Relaxed structures: P63mc CdSe(10-10) on P63/mmc MoS2(0001)

2 cells of CdSe(10-10) on 7 of MoS2(0001), with [1-213] along [5-4-10]; the film is strained by +3.2% and −3.0% in the plane and +0.2% along its normal. The learned potential PET-MAD placed the film on the substrate, for up to three pairs of terminations. DFT then relaxed up to 6 Å on each side of the interface, with the rest of the substrate held and the rest of the film rigid, and the same atoms of each slab alone.

The interface (24 Cd, 28 Mo, 56 S and 24 Se atoms), relaxed in r2SCAN+rVV10:
132
Lattice="-1.5874 8.2483 0 -6.3495 -5.4989 0 0 0 60.48" pbc="T T F"
S -6.351 -1.832 7.795
S -3.176 -1.832 7.795
S -4.763 0.918 7.795
S -1.589 0.918 7.795
S -6.351 3.667 7.795
S -3.176 3.667 7.795
S -1.589 6.417 7.795
Mo -6.352 -3.666 9.35
Mo -4.764 -0.916 9.35
Mo -1.59 -0.916 9.35
Mo -6.352 1.833 9.35
Mo -3.177 1.833 9.35
Mo -4.764 4.583 9.35
Mo -1.59 4.583 9.35
S -6.352 -1.831 10.906
S -3.177 -1.831 10.906
S -4.764 0.918 10.906
S -1.589 0.918 10.906
S -6.352 3.668 10.906
S -3.177 3.668 10.906
S -1.589 6.417 10.906
S -6.349 -3.666 13.956
S -4.762 -0.916 13.956
S -1.587 -0.916 13.956
S -6.349 1.833 13.956
S -3.175 1.833 13.956
S -4.762 4.582 13.956
S -1.587 4.582 13.956
Mo -6.349 -1.833 15.511
Mo -3.175 -1.833 15.511
Mo -4.762 0.916 15.511
Mo -1.587 0.916 15.511
Mo -6.349 3.666 15.511
Mo -3.175 3.666 15.511
Mo -1.587 6.415 15.511
S -6.349 -3.666 17.067
S -4.762 -0.916 17.067
S -1.587 -0.916 17.067
S -6.349 1.833 17.067
S -3.175 1.833 17.067
S -4.762 4.582 17.067
S -1.587 4.582 17.067
S -6.349 -1.833 20.157
S -3.175 -1.833 20.157
S -4.762 0.916 20.157
S -1.587 0.916 20.157
S -6.349 3.666 20.157
S -3.175 3.666 20.157
S -1.587 6.415 20.157
Mo -6.349 -3.666 21.713
Mo -4.762 -0.916 21.713
Mo -1.587 -0.916 21.713
Mo -6.349 1.833 21.713
Mo -3.175 1.833 21.713
Mo -4.762 4.582 21.713
Mo -1.587 4.582 21.713
S -6.349 -1.833 23.268
S -3.175 -1.833 23.268
S -4.762 0.916 23.268
S -1.587 0.916 23.268
S -6.349 3.666 23.268
S -3.175 3.666 23.268
S -1.587 6.415 23.268
S -6.352 -3.664 26.302
S -4.767 -0.913 26.309
S -1.6 -0.919 26.301
S -6.356 1.833 26.303
S -3.183 1.835 26.308
S -4.765 4.579 26.31
S -1.598 4.575 26.305
Mo -6.353 -1.832 27.859
Mo -3.184 -1.837 27.863
Mo -4.772 0.917 27.869
Mo -1.592 0.914 27.859
Mo -6.357 3.665 27.861
Mo -3.18 3.66 27.868
Mo -1.601 6.411 27.852
S -6.351 -3.658 29.405
S -4.769 -0.913 29.427
S -1.599 -0.924 29.407
S -6.379 1.832 29.407
S -3.171 1.828 29.419
S -4.765 4.582 29.43
S -1.591 4.582 29.421
Se -0.924 0.552 32.383
Se -4.889 1.887 32.377
Cd -4.093 4.22 32.929
Cd -6.475 -2.627 32.998
Se -4.034 -2.053 33.707
Cd -3.139 0.532 33.74
Cd -7.111 1.924 33.723
Se -1.677 4.839 33.712
Cd -4.346 -2.912 36.216
Se -2.839 1.441 36.214
Se -6.809 2.813 36.208
Cd -1.968 3.968 36.217
Se -6.017 -1.31 37.493
Cd -1.17 -0.159 37.474
Cd -5.139 1.216 37.474
Se -3.636 5.564 37.493
Se -0.855 0.751 39.945
Se -4.823 2.126 39.945
Cd -6.332 -2.22 39.965
Cd -3.951 4.654 39.965
Se -4.033 -1.997 41.249
Cd -3.154 0.529 41.229
Cd -7.123 1.903 41.229
Se -1.652 4.876 41.249
Cd -4.348 -2.907 43.72
Se -2.839 1.438 43.7
Se -6.807 2.813 43.7
Cd -1.967 3.966 43.72
Se -6.017 -1.31 45.004
Cd -1.17 -0.159 44.985
Cd -5.139 1.216 44.985
Se -3.636 5.564 45.004
Cd -6.332 -2.22 47.476
Se -0.855 0.751 47.456
Se -4.823 2.126 47.456
Cd -3.951 4.654 47.476
Cd -3.167 0.488 48.689
Cd -7.136 1.863 48.689
Se -4.045 -2.03 48.785
Se -1.664 4.843 48.785
Se -2.869 1.362 51.191
Se -6.838 2.737 51.191
Cd -4.352 -2.914 51.305
Cd -1.971 3.96 51.305
Cd -1.348 -0.666 51.83
Cd -5.317 0.709 51.83
Se -6.097 -1.537 52.685
Se -3.716 5.337 52.685

The strained slab of P63mc CdSe(10-10) alone (24 Cd and 24 Se atoms), relaxed in r2SCAN+rVV10:
48
Lattice="-1.5874 8.2483 0 -6.3495 -5.4989 0 0 0 33.6" pbc="T T F"
Se -0.937 0.532 6.591
Se -4.905 1.907 6.592
Cd -6.508 -2.724 7.447
Cd -4.127 4.149 7.448
Cd -3.163 0.523 7.966
Cd -7.131 1.898 7.966
Se -4.062 -2.074 8.086
Se -1.68 4.8 8.086
Se -2.853 1.404 10.489
Se -6.821 2.778 10.489
Cd -4.362 -2.95 10.585
Cd -1.981 3.924 10.585
Se -6.017 -1.31 11.817
Cd -1.17 -0.159 11.797
Cd -5.139 1.216 11.797
Se -3.636 5.564 11.817
Cd -6.332 -2.22 14.288
Se -0.855 0.751 14.268
Se -4.823 2.126 14.268
Cd -3.951 4.654 14.288
Se -4.033 -1.997 15.572
Cd -3.154 0.529 15.553
Cd -7.123 1.903 15.553
Se -1.652 4.876 15.572
Cd -4.348 -2.907 18.044
Se -2.839 1.438 18.024
Se -6.807 2.813 18.024
Cd -1.967 3.966 18.044
Se -6.017 -1.31 19.328
Cd -1.17 -0.159 19.308
Cd -5.139 1.216 19.308
Se -3.636 5.564 19.328
Cd -6.332 -2.22 21.799
Se -0.855 0.751 21.779
Se -4.823 2.126 21.779
Cd -3.951 4.654 21.799
Cd -3.167 0.488 23.013
Cd -7.136 1.863 23.013
Se -4.045 -2.03 23.109
Se -1.664 4.843 23.109
Se -2.869 1.362 25.515
Se -6.838 2.737 25.515
Cd -4.352 -2.914 25.628
Cd -1.971 3.96 25.628
Cd -1.348 -0.666 26.154
Cd -5.317 0.709 26.154
Se -6.097 -1.537 27.009
Se -3.716 5.337 27.009
